Relaxed structures from a DFT study of an O vacancy near the interface of Hf0.5Zr0.5O2/SiO2 on Si(001)

They can include metastable forms and reference structures, such as a clean host or a free molecule. Learned potentials proposed many of the starting structures, and made any amorphous part.

A periodic cell (H4Hf17O129Si122Zr16, charge -2), relaxed in r2SCAN:
288
Lattice="10.8885 0 0 0 10.8885 0 1.0861 -0.355 38.0228" pbc="T T T"
O 2.862 2.745 0.15
O 8.325 8.12 0.207
Si 4.04 3.872 0.295
Si 9.465 9.281 0.276
Si 1.602 1.742 0.405
Si 2.015 7.062 0.394
Si 4.117 9.399 0.443
Si 7.214 6.973 0.513
Si 7.506 1.812 0.575
Si 9.184 3.585 0.616
Si 2.832 0.067 1.623
Si 0.248 8.16 1.554
Si 8.483 0.032 1.721
Si 5.677 2.797 1.667
Si 3.034 5.472 1.737
Si 8.317 5.391 1.817
Si 5.644 8.197 1.76
Si 0.11 2.765 1.851
Si 4.276 1.391 2.991
Si 9.793 6.805 3.014
Si 1.536 9.544 3.012
Si 1.563 4.162 3.081
Si 4.347 6.813 3.148
Si 7.042 9.581 3.063
Si 9.788 1.303 3.202
Si 6.929 4.114 3.178
Si 5.633 0.036 4.394
Si 2.931 2.748 4.389
Si 8.353 2.714 4.447
Si 2.916 8.201 4.396
Si 8.412 8.175 4.383
Si 0.261 -0.043 4.503
Si 0.22 5.495 4.452
Si 5.648 5.477 4.551
Si 1.611 1.38 5.803
Si 6.988 1.371 5.794
Si 4.254 4.087 5.818
Si 9.735 4.098 5.787
Si 7.064 6.846 5.821
Si 1.575 6.853 5.794
Si 9.743 9.505 5.811
Si 4.288 9.552 5.777
Si 8.366 0.004 7.119
Si 0.216 2.736 7.137
Si 5.642 2.735 7.145
Si 2.914 5.479 7.142
Si 5.664 8.2 7.144
Si 2.955 0.025 7.168
Si 8.397 5.456 7.171
Si 0.211 8.164 7.172
Si 4.318 1.386 8.535
Si 9.719 1.369 8.484
Si 1.563 4.123 8.5
Si 7.002 4.088 8.507
Si 4.296 6.817 8.501
Si 9.747 6.813 8.547
Si 1.575 9.534 8.51
Si 7.031 9.554 8.512
Si 11.058 -0.014 9.829
Si 2.956 2.791 9.836
Si 5.696 0.029 9.872
Si 8.351 2.714 9.853
Si 11.099 5.447 9.889
Si 5.65 5.452 9.862
Si 2.956 8.186 9.86
Si 8.37 8.183 9.877
Si 1.564 1.386 11.076
Si 9.686 4.087 11.203
Si 1.589 6.825 11.222
Si 6.993 6.82 11.225
Si 4.359 9.537 11.206
Si 7.031 1.365 11.291
Si 4.319 4.109 11.275
Si 9.707 9.544 11.269
Si 2.968 0.089 12.396
Si 11.063 2.657 12.432
Si 2.968 5.519 12.605
Si 8.34 5.464 12.571
Si 5.683 8.182 12.63
Si 11.11 8.18 12.576
Si 8.333 -0.035 12.696
Si 5.679 2.735 12.654
Si 1.531 4.043 13.712
Si 1.67 9.613 13.748
Si 4.278 1.318 13.927
Si 9.787 1.329 13.934
Si 9.732 6.818 13.931
Si 7.014 4.126 14.031
Si 4.255 6.924 14.052
Si 7.006 9.482 14.155
Si 2.626 2.52 15.067
Si 10.937 5.185 15.068
Si 0.56 0.187 15.168
Si 8.727 2.975 15.191
Si 3.28 8.779 15.22
Si 5.093 10.404 15.231
Si 5.851 5.769 15.316
Si 8.243 7.847 15.461
O 1.57 1.394 15.617
O 9.846 4.089 15.688
O 7.061 6.767 15.778
H 0.84 5.814 16.15
O 3.062 3.322 16.416
O 8.17 2.206 16.526
H 5.369 -0.05 16.632
O 11.207 10.257 16.578
O 5.115 5.41 16.73
O 2.494 8.655 16.693
O 8.916 8.105 16.951
Si 1.292 9.369 17.546
O 6.476 3.566 17.925
Si 7.859 2.728 18.026
Si 2.589 3.379 17.962
O 10.034 5.922 17.987
O 1.066 3.979 18.076
Si 5.308 4.662 18.14
Si 9.788 7.513 18.197
O 11.228 8.253 18.232
O 9.227 3.482 18.515
O 2.671 1.9 18.587
O 3.82 4.214 18.644
Si 10.504 4.506 18.647
O 1.98 10.261 18.71
O 7.452 1.51 18.982
O 5.922 5.596 19.313
Si 2.079 0.759 19.554
O 9.004 7.744 19.627
O 0.574 1.258 19.923
O 6.651 10.088 19.989
O 10.739 4.767 20.216
Si 7.533 0.551 20.27
O 9.13 0.248 20.429
Si 6.381 5.219 20.826
O 2.95 0.592 20.897
Si 10.379 1.023 21.076
O 7.833 4.569 21.074
Si 9.208 8.009 21.224
Hf 5.997 8.823 21.34
O 5.301 4.171 21.471
O 6.374 6.688 21.529
O 10.408 8.956 21.543
O 7.103 1.218 21.665
O 3.275 5.755 21.715
Zr 9.732 4.477 21.84
O 10.026 2.418 21.893
O 4.142 8.239 21.902
O 7.876 8.608 22.045
O 9.34 6.613 22.093
O 2.874 3.144 22.2
Si 3.912 4.364 22.246
O 1.551 7.668 22.193
O 10.997 0.278 22.377
Si 3.027 7.184 22.417
O 5.412 10.288 22.596
Hf 3.177 1.047 22.823
Zr 0.686 9.224 23.148
O 11.311 4.793 23.17
O 2.571 9.969 23.291
Zr 7.593 6.651 23.379
Hf 6.609 0.867 23.568
O 4.936 1.963 23.58
O 1.6 1.814 23.759
O 3.858 4.589 23.905
O 6.467 5.021 23.874
Hf 10.442 1.555 23.989
O 8.428 1.99 24.033
O 8.865 4.879 23.966
O 3.35 7.204 24.083
O 5.882 7.624 24.087
Hf 1.859 3.823 24.221
Zr 4.431 9.22 24.173
O 11.476 7.839 24.721
Zr 10.44 6.02 24.787
O 8.741 7.469 24.835
O 10.638 10.648 24.805
O 6.274 10.159 24.908
Hf 5.038 5.941 25.044
O 3.734 0.32 25.06
Zr 7.509 3.622 25.097
O 10.997 3.086 25.3
O 1.406 5.482 25.498
O 6.589 1.698 25.566
Zr 4.528 2.2 25.759
O 2.693 3.034 25.964
O 5.582 4.051 26.016
Hf 2.143 7.327 26.083
O 3.714 8.755 26.085
O 6.716 6.292 26.364
O 3.763 6.064 26.573
O 8.64 9.75 26.575
O 9.804 6.003 26.669
Hf 8.324 7.6 26.847
Zr 6.799 10.615 26.814
O 1.468 0.802 26.921
O 1.262 9.135 26.937
Hf 10.529 10.459 26.858
O 7.985 3.756 27.009
Zr 3.031 10.476 26.961
O 9.954 1.494 27.137
Hf 0.935 2.737 27.222
O 4.776 0.809 27.385
O 6.572 8.759 27.636
Zr 6.48 4.961 27.955
O 1.855 6.881 28.103
O 9.956 7.935 28.124
O 7.361 1.114 28.197
O 10.399 3.934 28.269
O 2.245 3.778 28.398
Hf 8.889 2.51 28.486
O 4.856 3.807 28.604
Zr 3.369 5.491 28.582
O 8.038 6.157 28.628
Hf 9.975 5.869 28.84
O 5.212 6.46 28.919
O 2.757 9.739 28.973
O 10.613 10.358 28.954
Zr 5.615 1.882 29.106
Zr 11.711 8.537 29.076
O 0.943 1.875 29.442
O 7.214 3.384 29.517
Hf 5.809 8.347 29.479
O 5.45 10.453 29.684
O 3.795 1.529 29.93
O 11.063 6.956 30.222
Hf 2.396 2.975 30.285
O 9.271 1.885 30.366
O 2.809 5.167 30.453
O 7.407 8.168 30.488
Hf 3.663 10.389 30.584
Zr 10.91 0.518 30.689
O 9.559 4.667 30.798
O 4.425 8.482 30.976
O 0.887 9.379 31.012
Zr 7.842 3.262 31.501
O 2.059 0.896 31.659
O 1.069 3.639 31.754
Si 10.591 4.477 32.021
O 3.607 3.439 32.075
Si 7.727 8.401 32.05
O 7.094 5.025 32.151
Hf 11.174 7.852 32.24
O 9.182 7.841 32.339
O 9.885 0.182 32.42
O 2.398 7.245 32.37
O 7.491 9.958 32.383
Si 5.053 2.725 32.472
Zr 2.554 5.178 32.563
O 7.703 1.689 32.678
O 11.241 5.793 32.691
O 3.336 9.926 32.785
O 4.39 1.243 32.936
O 6.509 7.635 32.897
Si 8.39 0.268 33.013
Si 2.897 0.587 33.049
O 4.733 5.995 33.047
Hf 4.059 8 33.046
O 9.76 3.591 33.146
Si 6.378 5.978 33.21
O 5.442 3.457 33.95
O 11.203 8.729 34.03
O 2.021 0.85 34.354
O 2.433 5.248 34.53
O 8.219 0.103 34.635
O 7.195 5.856 34.618
Si 9.993 3.455 34.8
O 3.418 7.666 34.917
O 11.515 2.896 35.151
O 8.791 2.533 35.329
O 3.491 2.63 35.435
Si 5.117 2.889 35.441
O 9.653 4.93 35.361
O 9.265 7.485 35.353
Si 1.987 1.995 35.51
Si 2.451 6.503 35.547
Si 10.759 8.165 35.463
Si 7.789 1.289 35.646
O 6.188 1.641 35.595
Si 8.5 6.073 35.572
O 11.831 7.019 35.856
O 5.45 3.856 36.724
O 10.801 9.256 36.701
O 1.891 1.283 36.969
O 2.887 5.924 37.005
O 8.136 0.827 37.147
O 7.89 5.996 37.077
H 10.747 3.658 37.307
H 5.855 9.614 37.255
O 4.12 7.911 37.984

A periodic cell (H4Hf17O129Si122Zr16, charge -1, net moment 1 μB), relaxed in r2SCAN:
288
Lattice="10.8885 0 0 0 10.8885 0 1.0861 -0.355 38.0228" pbc="T T T"
O 2.862 2.746 0.151
O 8.323 8.123 0.21
Si 4.04 3.873 0.281
Si 9.464 9.282 0.265
Si 1.6 1.744 0.394
Si 2.013 7.061 0.382
Si 4.115 9.401 0.426
Si 7.212 6.974 0.501
Si 7.506 1.813 0.56
Si 9.184 3.588 0.6
Si 0.248 8.161 1.544
Si 2.832 0.068 1.611
Si 8.482 0.035 1.71
Si 5.677 2.798 1.655
Si 3.035 5.473 1.726
Si 5.641 8.2 1.747
Si 0.107 2.769 1.84
Si 8.318 5.391 1.805
Si 4.276 1.391 2.978
Si 9.793 6.805 3.002
Si 1.536 9.545 3
Si 7.04 9.583 3.049
Si 1.563 4.164 3.068
Si 4.347 6.814 3.135
Si 9.787 1.306 3.19
Si 6.932 4.113 3.166
Si 5.633 0.037 4.386
Si 2.932 2.748 4.379
Si 8.354 2.715 4.443
Si 0.22 5.496 4.443
Si 2.916 8.201 4.389
Si 8.41 8.177 4.373
Si 0.26 -0.041 4.493
Si 5.65 5.478 4.541
Si 1.61 1.382 5.793
Si 6.986 1.371 5.787
Si 4.255 4.089 5.808
Si 9.737 4.1 5.781
Si 7.063 6.847 5.811
Si 1.574 6.854 5.787
Si 9.741 9.507 5.801
Si 4.289 9.553 5.769
Si 8.366 0.004 7.119
Si 0.217 2.737 7.137
Si 5.641 2.737 7.143
Si 2.914 5.48 7.14
Si 5.665 8.2 7.143
Si 2.954 0.027 7.165
Si 8.397 5.458 7.169
Si 0.21 8.166 7.168
Si 4.317 1.387 8.532
Si 9.72 1.369 8.483
Si 1.565 4.123 8.5
Si 7.003 4.09 8.505
Si 4.298 6.817 8.5
Si 9.748 6.815 8.545
Si 1.574 9.536 8.507
Si 7.031 9.555 8.512
Si 11.059 -0.014 9.835
Si 2.957 2.791 9.843
Si 5.696 0.031 9.876
Si 8.351 2.714 9.858
Si 11.1 5.449 9.893
Si 5.651 5.453 9.868
Si 2.954 8.187 9.863
Si 8.37 8.184 9.885
Si 1.564 1.387 11.083
Si 9.686 4.089 11.208
Si 1.588 6.827 11.227
Si 6.993 6.821 11.233
Si 4.357 9.541 11.208
Si 7.03 1.366 11.296
Si 4.32 4.111 11.282
Si 9.708 9.544 11.276
Si 2.968 0.09 12.41
Si 11.063 2.66 12.444
Si 2.967 5.52 12.615
Si 8.34 5.464 12.586
Si 5.682 8.186 12.64
Si 11.111 8.179 12.588
Si 8.332 -0.033 12.707
Si 5.68 2.735 12.668
Si 1.532 4.045 13.724
Si 1.67 9.613 13.759
Si 4.28 1.317 13.941
Si 9.787 1.329 13.944
Si 9.734 6.819 13.944
Si 7.014 4.125 14.046
Si 4.256 6.924 14.06
Si 7.005 9.486 14.167
Si 2.627 2.521 15.08
Si 10.94 5.187 15.085
Si 0.56 0.187 15.181
Si 8.729 2.972 15.208
Si 3.28 8.778 15.234
Si 5.848 5.771 15.33
Si 5.095 10.405 15.251
Si 8.244 7.85 15.474
O 1.569 1.395 15.624
O 9.847 4.089 15.694
O 7.061 6.77 15.782
H 0.845 5.816 16.164
O 3.062 3.329 16.422
O 8.178 2.198 16.54
O 11.205 10.254 16.584
H 5.37 -0.049 16.651
O 5.105 5.422 16.739
O 2.49 8.652 16.701
O 8.915 8.109 16.96
Si 1.29 9.366 17.557
O 6.482 3.58 17.905
Si 7.859 2.734 18.036
Si 2.59 3.383 17.971
O 10.031 5.923 17.988
O 1.067 3.984 18.08
Si 5.309 4.666 18.146
Si 9.786 7.513 18.207
O 11.226 8.251 18.24
O 9.228 3.484 18.522
O 2.67 1.901 18.587
O 3.824 4.213 18.651
Si 10.505 4.51 18.655
O 1.98 10.262 18.713
O 7.435 1.529 18.997
O 5.927 5.596 19.317
Si 2.076 0.761 19.554
O 9 7.745 19.634
O 0.572 1.261 19.922
O 6.648 10.096 19.996
O 10.743 4.775 20.221
Si 7.528 0.559 20.278
O 9.125 0.259 20.431
Si 6.383 5.223 20.832
O 2.949 0.592 20.896
Si 10.379 1.029 21.077
O 7.835 4.575 21.08
Si 9.207 8.014 21.23
Hf 5.998 8.828 21.345
O 5.303 4.174 21.473
O 6.374 6.694 21.532
O 10.407 8.963 21.544
O 7.098 1.222 21.675
O 3.275 5.76 21.711
Zr 9.734 4.481 21.844
O 10.027 2.422 21.897
O 4.145 8.243 21.916
O 9.342 6.618 22.099
O 7.875 8.615 22.051
O 2.875 3.146 22.198
Si 3.911 4.368 22.242
O 1.552 7.673 22.194
O 11.002 0.282 22.376
Si 3.026 7.185 22.418
O 5.402 10.297 22.604
Hf 3.172 1.048 22.817
Zr 0.685 9.227 23.149
O 11.315 4.797 23.173
O 2.572 9.972 23.297
Zr 7.595 6.653 23.381
Hf 6.604 0.87 23.574
O 4.923 1.961 23.596
O 1.603 1.817 23.76
O 3.857 4.593 23.901
O 6.472 5.021 23.874
Hf 10.443 1.556 23.99
O 8.428 1.991 24.038
O 8.869 4.881 23.968
O 3.351 7.204 24.086
O 5.882 7.625 24.093
Hf 1.86 3.826 24.221
Zr 4.433 9.214 24.172
O 11.479 7.839 24.723
Zr 10.443 6.023 24.79
O 8.741 7.47 24.839
O 10.637 10.647 24.803
O 6.272 10.159 24.912
Hf 5.039 5.938 25.041
O 3.729 0.321 25.078
Zr 7.52 3.626 25.099
O 11.002 3.085 25.302
O 1.408 5.479 25.503
O 6.593 1.696 25.57
Zr 4.543 2.204 25.766
O 2.707 3.023 25.957
O 5.585 4.04 26.006
Hf 2.148 7.323 26.082
O 3.714 8.761 26.085
O 6.718 6.282 26.365
O 3.769 6.062 26.572
O 8.642 9.749 26.575
O 9.801 5.998 26.669
Hf 8.324 7.593 26.849
Zr 6.818 10.615 26.812
O 1.471 0.797 26.914
O 1.268 9.133 26.937
Hf 10.533 10.456 26.857
O 7.986 3.752 27.013
Zr 3.025 10.471 26.97
O 9.954 1.489 27.136
Hf 0.938 2.734 27.223
O 4.758 0.822 27.385
O 6.564 8.764 27.629
Zr 6.484 4.959 27.96
O 1.863 6.881 28.102
O 9.958 7.931 28.121
O 7.353 1.113 28.201
O 10.402 3.93 28.267
O 2.25 3.773 28.393
Hf 8.893 2.506 28.488
O 4.864 3.793 28.587
Zr 3.37 5.487 28.58
O 8.039 6.158 28.629
Hf 9.975 5.864 28.841
O 5.214 6.453 28.919
O 10.616 10.353 28.95
O 2.762 9.737 28.972
Zr 5.623 1.88 29.137
Zr 11.712 8.532 29.075
O 0.943 1.87 29.434
O 7.222 3.386 29.521
Hf 5.807 8.345 29.478
O 5.449 10.45 29.682
O 3.793 1.527 29.936
O 11.065 6.95 30.219
Hf 2.393 2.971 30.283
O 9.274 1.883 30.367
O 2.814 5.159 30.449
O 7.407 8.166 30.481
Hf 3.664 10.386 30.587
Zr 10.911 0.513 30.689
O 9.559 4.666 30.793
O 4.426 8.479 30.974
O 0.888 9.374 31.008
Zr 7.848 3.261 31.505
O 2.053 0.892 31.658
O 1.067 3.637 31.75
Si 10.591 4.477 32.017
Si 7.726 8.396 32.045
O 3.602 3.433 32.075
O 7.091 5.02 32.146
Hf 11.173 7.849 32.237
O 9.181 7.837 32.334
O 9.883 0.174 32.414
O 2.398 7.241 32.366
O 7.487 9.953 32.378
Si 5.048 2.717 32.464
Zr 2.555 5.176 32.561
O 7.701 1.684 32.676
O 11.24 5.791 32.69
O 3.33 9.921 32.783
O 4.386 1.235 32.93
O 6.506 7.63 32.89
Si 8.387 0.261 33.007
Si 2.891 0.581 33.047
O 4.73 5.99 33.045
Hf 4.058 7.996 33.044
O 9.755 3.59 33.139
Si 6.375 5.974 33.204
O 5.443 3.449 33.941
O 11.205 8.726 34.026
O 2.017 0.846 34.352
O 2.427 5.243 34.527
O 8.219 0.097 34.63
O 7.194 5.852 34.612
Si 9.99 3.453 34.792
O 3.415 7.662 34.915
O 11.512 2.896 35.144
O 8.79 2.53 35.326
O 9.264 7.483 35.349
O 3.49 2.627 35.431
Si 5.116 2.884 35.43
O 9.651 4.928 35.356
Si 1.984 1.996 35.502
Si 2.447 6.5 35.541
Si 10.758 8.162 35.457
Si 7.787 1.285 35.636
O 6.186 1.637 35.592
Si 8.499 6.07 35.562
O 11.83 7.018 35.86
O 5.449 3.854 36.714
O 10.797 9.257 36.694
O 1.886 1.286 36.964
O 2.886 5.918 36.999
O 8.134 0.822 37.139
O 7.889 5.995 37.07
H 5.853 9.615 37.239
H 10.753 3.664 37.295
O 4.116 7.912 37.977

A periodic cell (H4Hf17O129Si122Zr16, charge +2), relaxed in r2SCAN:
288
Lattice="10.8885 0 0 0 10.8885 0 1.0861 -0.355 38.0228" pbc="T T T"
Si 1.587 1.715 0.064
O 8.429 8.149 0.165
Si 9.553 9.331 0.206
Si 2.165 7.153 0.325
Si 4.27 9.479 0.371
Si 7.781 1.924 0.473
Si 9.382 3.757 0.535
Si 7.277 7.053 0.495
Si 4.695 4.304 0.746
Si 2.932 0.177 1.457
Si 0.388 8.246 1.476
Si 8.654 0.116 1.657
Si 0.343 2.883 1.677
Si 5.995 2.766 1.8
Si 8.447 5.487 1.778
Si 3.155 5.646 1.811
Si 5.771 8.321 1.753
Si 4.358 1.44 2.937
Si 1.686 9.649 2.919
Si 9.935 6.905 2.955
Si 7.198 9.694 3.02
Si 10.008 1.417 3.079
Si 1.718 4.209 3.052
Si 7.176 4.204 3.237
Si 4.52 6.959 3.19
Si 8.563 8.276 4.341
Si 0.422 0.056 4.428
Si 5.771 0.118 4.353
Si 3.088 2.826 4.371
Si 8.595 2.781 4.435
Si 0.362 5.583 4.394
Si 3.048 8.332 4.376
Si 5.812 5.559 4.545
Si 7.148 1.46 5.737
Si 1.716 6.944 5.744
Si 1.756 1.453 5.769
Si 4.409 4.172 5.794
Si 9.921 4.186 5.778
Si 7.225 6.942 5.793
Si 4.434 9.649 5.76
Si 9.898 9.61 5.752
Si 8.51 0.085 7.081
Si 0.38 2.812 7.128
Si 5.801 2.815 7.114
Si 8.55 5.539 7.147
Si 3.055 5.57 7.107
Si 0.351 8.255 7.128
Si 5.809 8.281 7.122
Si 3.097 0.111 7.153
Si 9.855 1.449 8.459
Si 4.468 1.467 8.504
Si 1.719 4.206 8.473
Si 7.146 4.172 8.481
Si 4.437 6.897 8.479
Si 9.896 6.903 8.514
Si 1.712 9.61 8.484
Si 7.179 9.636 8.478
Si 0.3 0.056 9.813
Si 5.838 0.099 9.845
Si 8.48 2.789 9.841
Si 3.103 2.87 9.814
Si 5.788 5.526 9.85
Si 3.085 8.258 9.85
Si 0.351 5.524 9.858
Si 8.506 8.259 9.854
Si 1.696 1.469 11.045
Si 9.818 4.176 11.174
Si 1.714 6.888 11.207
Si 7.133 6.899 11.206
Si 4.501 9.611 11.182
Si 7.152 1.431 11.274
Si 4.453 4.176 11.261
Si 9.832 9.612 11.255
Si 3.114 0.179 12.365
Si 11.177 2.733 12.406
Si 3.084 5.566 12.593
Si 8.482 5.551 12.568
Si 5.814 8.241 12.625
Si 11.224 8.234 12.563
Si 8.441 0.025 12.686
Si 5.798 2.792 12.652
Si 1.634 4.102 13.706
Si 1.808 9.679 13.665
Si 4.39 1.386 13.945
Si 9.892 1.404 13.898
Si 7.148 4.193 13.994
Si 9.855 6.898 13.966
Si 4.386 6.951 14.027
Si 7.113 9.547 14.164
Si 0.658 0.22 15.078
Si 2.695 2.562 15.073
Si 11.054 5.244 15.092
Si 3.384 8.8 15.147
Si 8.837 3.043 15.181
Si 5.187 10.449 15.236
Si 5.971 5.788 15.313
Si 8.331 7.911 15.499
O 1.662 1.403 15.61
O 9.959 4.141 15.694
O 7.149 6.821 15.77
H 0.949 5.847 16.193
O 3.06 3.418 16.408
O 11.22 10.182 16.4
O 8.226 2.294 16.498
H 5.449 -0.026 16.645
O 2.527 8.585 16.561
O 5.279 5.342 16.72
O 8.939 8.146 17.021
Si 1.322 9.323 17.375
Si 7.94 2.711 18.031
Si 2.625 3.442 17.964
O 10.051 5.949 18.034
O 6.514 3.48 18.073
O 1.111 4.043 18.152
Si 5.383 4.634 18.157
Si 9.853 7.545 18.23
O 11.306 8.248 18.17
O 2.708 1.94 18.528
O 2.016 10.292 18.453
O 9.274 3.501 18.551
O 3.873 4.249 18.641
Si 10.533 4.541 18.691
O 7.683 1.394 18.91
O 5.962 5.601 19.332
Si 2.078 0.726 19.354
O 9.184 7.818 19.716
O 0.57 1.22 19.781
O 6.699 10.104 20.058
Si 7.605 0.56 20.276
O 10.711 4.799 20.28
O 9.173 0.236 20.648
O 2.934 0.385 20.678
Si 6.307 5.231 20.868
Si 10.509 1.029 21.054
O 7.777 4.65 21.198
Si 9.234 8.029 21.323
Hf 5.959 8.819 21.34
O 5.241 4.175 21.498
O 7.032 1.356 21.558
O 6.204 6.688 21.595
O 2.881 3.023 21.741
O 3.151 5.716 21.796
O 10.117 2.403 21.895
Zr 9.682 4.479 21.868
O 10.271 9.082 21.868
O 4.091 8.25 22.029
O 7.805 8.496 22.029
Si 3.779 4.261 22.155
O 9.386 6.632 22.187
O 11.426 0.391 22.276
O 1.54 7.779 22.281
Hf 2.8 1.121 22.494
Si 2.974 7.161 22.471
O 5.603 10.112 22.798
O 11.196 4.822 23.287
Zr 0.709 9.316 23.281
Hf 6.599 0.95 23.442
Zr 7.505 6.664 23.359
O 4.504 1.566 23.579
O 2.643 10.146 23.601
O 1.567 2.072 23.775
O 3.722 4.303 23.874
O 6.329 5.035 23.876
Hf 10.428 1.675 23.985
O 8.442 2.262 23.979
O 8.749 4.981 23.974
O 3.278 7.085 24.144
Zr 4.364 9.142 24.218
O 5.828 7.636 24.275
Hf 1.69 3.971 24.482
O 7.537 10.516 24.539
O 10.655 -0.144 24.762
Zr 10.297 6.143 24.783
O 11.416 7.923 24.828
O 8.622 7.483 24.866
Zr 7.468 3.724 25.084
Hf 4.929 5.913 25.079
O 6.414 1.881 25.328
Zr 4.389 2.387 25.498
O 10.91 3.008 25.454
O 4.945 10.549 25.639
O 1.183 5.531 25.672
O 5.428 4.042 26.007
O 2.57 3.11 26.115
Hf 2.037 7.3 26.234
O 3.537 8.681 26.179
O 6.627 6.192 26.395
Zr 6.919 10.56 26.383
O 3.65 5.958 26.636
O 9.617 5.899 26.654
O 8.767 9.571 26.668
Hf 10.592 10.365 26.797
O 1.627 0.65 26.91
Hf 8.264 7.548 26.88
O 7.815 3.679 27.069
O 1.194 9.008 27.114
O 9.972 1.355 27.212
O 4.225 1.401 27.314
Zr 3.211 10.363 27.301
Hf 0.94 2.564 27.381
O 6.535 8.723 27.429
O 7.115 1.026 27.969
Zr 6.385 4.951 27.987
O 9.856 7.72 28.222
O 10.288 3.767 28.301
O 1.827 6.803 28.262
Hf 8.736 2.367 28.37
O 2.134 3.683 28.627
O 4.787 3.768 28.575
Zr 3.263 5.378 28.668
O 7.919 6.016 28.753
Zr 5.395 1.828 28.867
Hf 9.865 5.708 28.859
O 5.085 6.471 28.94
O 4.83 10.326 28.941
O 10.468 10.251 28.927
Hf 5.678 8.371 29.231
Zr 11.522 8.415 29.152
O 2.405 9.743 29.178
O 1.041 1.675 29.486
O 7.021 3.162 29.569
O 9.219 1.845 30.261
O 10.983 6.738 30.279
O 7.28 8.379 30.287
O 4.024 1.5 30.354
Hf 2.379 2.818 30.503
Zr 10.731 0.397 30.633
O 3.027 4.871 30.62
Hf 3.481 10.376 30.648
O 9.404 4.603 30.822
O 4.519 8.684 30.967
O 11.456 9.277 31.071
Zr 7.844 3.176 31.421
O 1.861 0.78 31.737
O 0.911 3.608 31.714
Si 7.528 8.341 31.884
Si 10.439 4.412 32.043
O 2.32 7.174 32.215
Hf 10.948 7.725 32.236
O 8.969 7.755 32.21
O 9.567 0.14 32.312
O 6.816 4.678 32.259
O 7.299 1.546 32.359
O 7.199 9.814 32.453
O 3.338 3.296 32.58
Zr 2.362 5.167 32.593
O 6.344 7.42 32.605
O 3.043 9.741 32.719
O 11.06 5.691 32.793
Si 8.077 0.213 32.907
Hf 3.989 7.887 32.945
O 9.518 3.479 33.07
O 4.582 5.88 33.127
Si 2.347 0.218 33.229
Si 6.222 5.847 33.177
O 3.679 1.019 33.724
Si 3.504 2.607 34.017
O 11.12 8.608 33.987
O 1.208 0.349 34.356
O 7.987 0.187 34.543
O 2.328 5.32 34.537
O 7.061 5.918 34.58
Si 9.419 3.358 34.737
O 3.338 7.731 34.827
O 2.153 2.709 34.91
O 4.721 3.174 34.897
O 7.98 2.733 35.069
O 10.549 2.332 35.276
O 9.414 4.854 35.311
O 9.222 7.443 35.332
Si 1.104 1.595 35.419
Si 2.428 6.569 35.542
Si 10.71 8.133 35.461
Si 8.363 6.092 35.553
Si 7.636 1.262 35.682
O 11.813 7.048 35.94
O 6.082 1.334 36.148
Si 5.11 2.609 36.356
O 10.768 9.306 36.614
O 1.527 1.063 36.901
O 8.512 0.988 36.998
O 3.002 6.002 36.955
O 7.823 6.08 37.089
O 5.817 3.84 37.154
H 10.896 3.876 37.22
H 6.061 9.64 37.191
O 3.863 2.184 37.294
O 4.296 7.969 37.908
